Relaxed structures: Fm-3m ZrO2(111) on Pbcn MgTe2O5(010)

4 cells of ZrO2(111) on 1 of MgTe2O5(010), with [1-21] along [001]; the film is strained by +0.4% and −4.5% in the plane and +2.5% along its normal. The learned potential PET-MAD placed the film on the substrate, for up to three pairs of terminations. DFT then relaxed up to 6 Å on each side of the interface, with the rest of the substrate held and the rest of the film rigid, and the same atoms of each slab alone.

The interface (8 Mg, 96 O, 16 Te and 28 Zr atoms), relaxed in r2SCAN+rVV10:
148
Lattice="5.9394 0 0 0 7.2171 0 0 0 56" pbc="T T F"
O 0.073 1.145 7.343
O 2.891 6.09 7.347
O 1.482 3.613 7.394
Mg 4.453 0.007 7.698
Te 0.037 2.694 8.36
Te 2.926 4.534 8.353
O 3.909 1.411 8.967
O 4.997 5.818 8.962
O 1.053 2.221 9.893
O 1.913 4.995 9.893
Te 2.944 0.961 10.508
Te 0.027 6.255 10.506
O 4.457 0.005 11.435
O 3.236 2.546 11.446
O 5.671 4.669 11.442
Mg 1.484 3.606 11.5
Mg 4.455 3.609 12.733
O 1.485 0 12.786
O 0.295 2.534 12.833
O 2.674 4.683 12.833
Te 0.035 0.96 13.776
Te 2.935 6.257 13.776
O 4.059 2.232 14.301
O 4.85 4.985 14.301
O 1.09 1.376 15.263
O 1.88 5.841 15.263
Te 3.004 2.648 15.788
Te 5.905 4.569 15.788
O 3.265 1.075 16.731
O 5.644 6.142 16.731
Mg 1.485 0 16.831
O 4.455 3.609 16.778
Mg 4.455 0 18.026
O 0.295 1.075 18.126
O 1.485 3.609 18.079
O 2.674 6.142 18.126
Te 0.035 2.648 19.069
Te 2.935 4.569 19.069
O 4.059 1.376 19.594
O 4.85 5.841 19.594
O 1.09 2.232 20.556
O 1.88 4.985 20.556
Te 3.004 0.96 21.081
Te 5.905 6.257 21.081
O 3.265 2.534 22.024
O 5.644 4.683 22.024
O 4.455 0 22.071
Mg 1.485 3.609 22.124
O 0.261 2.514 23.333
O 1.661 0.056 23.382
Mg 4.433 3.539 23.365
O 2.689 4.655 23.453
Te 0.139 0.925 24.266
Te 3.096 6.185 24.425
O 4.006 2.07 24.902
O 4.7 4.774 25.134
O 1.077 1.53 25.772
O 1.92 5.908 25.86
Te 3.122 2.616 26.446
Te 0.117 4.439 26.523
Mg 1.364 0.109 27.118
O 5.614 6.124 27.325
O 3.137 1.021 27.399
O 4.774 3.221 27.429
O 0.786 4.186 28.595
O 0.58 0.981 28.736
O 3.062 6.308 29.033
O 3.184 2.77 29.344
Zr 5.217 6.414 29.421
Zr 5.294 2.739 29.631
Zr 2.343 0.967 29.835
Zr 2.358 4.572 29.893
O 4.49 0.857 30.338
O 4.573 4.633 30.252
O 1.016 6.263 30.572
O 1.116 2.701 30.709
O 2.327 0.842 31.919
O 2.355 4.572 31.952
O 4.968 2.737 32.075
O 5.044 6.325 32.279
Zr 1.169 6.325 32.741
Zr 1.168 2.711 32.791
Zr 4.177 0.905 32.889
Zr 4.194 4.535 32.922
O 0.3 0.949 33.523
O 0.311 4.485 33.533
O 3.078 2.706 33.652
O 3.063 6.333 33.682
O 4.065 0.911 35.08
O 1.096 2.716 35.08
O 4.065 4.52 35.08
O 1.096 6.324 35.08
Zr 0.124 0.912 35.849
Zr 3.094 2.716 35.849
Zr 0.124 4.521 35.849
Zr 3.094 6.325 35.849
O 2.121 0.911 36.617
O 5.09 2.715 36.617
O 2.121 4.52 36.617
O 5.09 6.324 36.617
O 0.106 0.911 38.088
O 3.075 2.716 38.088
O 0.106 4.52 38.088
O 3.075 6.324 38.088
Zr 2.104 0.912 38.857
Zr 5.073 2.716 38.857
Zr 2.104 4.521 38.857
Zr 5.073 6.325 38.857
O 4.1 0.911 39.625
O 1.131 2.715 39.625
O 4.1 4.52 39.625
O 1.131 6.324 39.625
O 2.086 0.911 41.096
O 5.055 2.716 41.096
O 2.086 4.52 41.096
O 5.055 6.324 41.096
Zr 4.084 0.912 41.865
Zr 1.114 2.716 41.865
Zr 4.084 4.521 41.865
Zr 1.114 6.325 41.865
O 0.141 0.911 42.633
O 3.111 2.715 42.633
O 0.141 4.52 42.633
O 3.111 6.324 42.633
O 4.024 0.91 44.1
O 1.055 2.715 44.1
O 4.024 4.519 44.1
O 1.055 6.323 44.1
Zr 0.074 0.91 44.866
Zr 3.043 2.714 44.866
Zr 0.074 4.519 44.866
Zr 3.043 6.323 44.866
O 2.066 0.91 45.641
O 5.035 2.714 45.641
O 2.066 4.519 45.641
O 5.035 6.323 45.641
O 5.938 0.91 47.058
O 2.968 2.714 47.058
O 5.938 4.518 47.058
O 2.968 6.322 47.058
Zr 2.035 0.907 47.831
Zr 5.005 2.711 47.831
Zr 2.035 4.515 47.831
Zr 5.005 6.32 47.831
O 3.959 0.911 48.674
O 0.989 2.715 48.674
O 3.959 4.519 48.674
O 0.989 6.324 48.674

The strained slab of Fm-3m ZrO2(111) alone (56 O and 28 Zr atoms), relaxed in r2SCAN+rVV10:
84
Lattice="5.9394 0 0 0 7.2171 0 0 0 33.6" pbc="T T F"
O 0.263 0.909 6.979
O 3.233 2.713 6.979
O 0.263 4.517 6.979
O 3.233 6.322 6.979
Zr 2.192 0.907 7.816
Zr 5.162 2.712 7.816
Zr 2.192 4.516 7.816
Zr 5.162 6.32 7.816
O 4.221 0.908 8.585
O 1.251 2.713 8.585
O 4.221 4.517 8.585
O 1.251 6.321 8.585
O 2.154 0.909 10.004
O 5.124 2.713 10.004
O 2.154 4.517 10.004
O 5.124 6.322 10.004
Zr 4.147 0.909 10.778
Zr 1.178 2.713 10.778
Zr 4.147 4.518 10.778
Zr 1.178 6.322 10.778
O 0.196 0.909 11.551
O 3.166 2.713 11.551
O 0.196 4.518 11.551
O 3.166 6.322 11.55
O 4.073 0.91 13.023
O 1.104 2.714 13.023
O 4.073 4.518 13.023
O 1.104 6.322 13.023
Zr 0.132 0.91 13.793
Zr 3.102 2.715 13.793
Zr 0.132 4.519 13.793
Zr 3.102 6.323 13.793
O 2.128 0.909 14.56
O 5.098 2.713 14.56
O 2.128 4.518 14.56
O 5.098 6.322 14.56
O 0.114 0.91 16.032
O 3.083 2.714 16.032
O 0.114 4.518 16.032
O 3.083 6.322 16.032
Zr 2.112 0.91 16.801
Zr 5.081 2.715 16.801
Zr 2.112 4.519 16.801
Zr 5.081 6.323 16.801
O 4.108 0.909 17.568
O 1.139 2.713 17.568
O 4.108 4.518 17.568
O 1.139 6.322 17.568
O 2.094 0.91 19.04
O 5.063 2.714 19.04
O 2.094 4.518 19.04
O 5.063 6.322 19.04
Zr 4.091 0.91 19.809
Zr 1.122 2.715 19.809
Zr 4.091 4.519 19.809
Zr 1.122 6.323 19.809
O 0.149 0.909 20.576
O 3.118 2.713 20.576
O 0.149 4.518 20.576
O 3.118 6.322 20.576
O 4.032 0.909 22.043
O 1.063 2.713 22.043
O 4.032 4.517 22.043
O 1.063 6.321 22.043
Zr 0.082 0.908 22.809
Zr 3.051 2.712 22.809
Zr 0.082 4.517 22.809
Zr 3.051 6.321 22.809
O 2.074 0.908 23.584
O 5.043 2.712 23.584
O 2.074 4.517 23.584
O 5.043 6.321 23.584
O 0.006 0.908 25.002
O 2.976 2.712 25.002
O 0.006 4.516 25.002
O 2.976 6.321 25.002
Zr 2.043 0.905 25.774
Zr 5.013 2.709 25.774
Zr 2.043 4.513 25.774
Zr 5.013 6.318 25.774
O 3.967 0.909 26.617
O 0.997 2.713 26.617
O 3.967 4.518 26.617
O 0.997 6.322 26.617
